Relaxed crystal structures

YCuZnP2 (P3m1), relaxed in PBE:
{"group": "P3m1", "cell": {"a": 3.975, "c": 6.548}, "sites": [["Y", "1a", 0, 0, 0], ["Zn", "1b", "1/3", "2/3", 0.6096], ["P", "1b", "1/3", "2/3", 0.2406], ["Cu", "1c", "2/3", "1/3", 0.342], ["P", "1c", "2/3", "1/3", 0.7298]]}

MgZn2P2 (P-3m1), relaxed in PBE:
{"group": "P-3m1", "cell": {"a": 3.951, "c": 6.526}, "sites": [["Mg", "1a", 0, 0, 0], ["Zn", "2d", "1/3", "2/3", 0.6326], ["P", "2d", "1/3", "2/3", 0.2421]]}
